Relaxed crystal structures

ZnAu2SiSe4 (I-4), relaxed in r2SCAN:
{"group": "I-4", "cell": {"a": 5.872, "c": 11.02}, "sites": [["Au", "2a", 0, 0, 0], ["Au", "2c", 0, 0.5, 0.25], ["Zn", "2b", 0, 0, 0.5], ["Si", "2d", 0, 0.5, 0.75], ["Se", "8g", 0.2168, 0.263, 0.6297]]}

Cu2ZnSiSe4 (P-421m), relaxed in r2SCAN:
{"group": "P-42_1m", "cell": {"a": 5.566, "c": 10.942}, "sites": [["Cu", "2a", 0, 0, 0], ["Cu", "2c", 0, 0.5, 0.2447], ["Zn", "2b", 0, 0, 0.5], ["Si", "2c", 0, 0.5, 0.7605], ["Se", "4e", 0.2586, 0.7586, 0.3676], ["Se", "4e", 0.241, 0.741, 0.8742]]}

Cu2ZnSiSe4 (P-42m), relaxed in SCAN:
{"group": "P-42m", "cell": {"a": 5.489, "c": 5.562}, "sites": [["Cu", "2f", 0.5, 0, 0.5], ["Zn", "1a", 0, 0, 0], ["Si", "1d", 0.5, 0.5, 0], ["Se", "4n", 0.26, 0.26, 0.249]]}
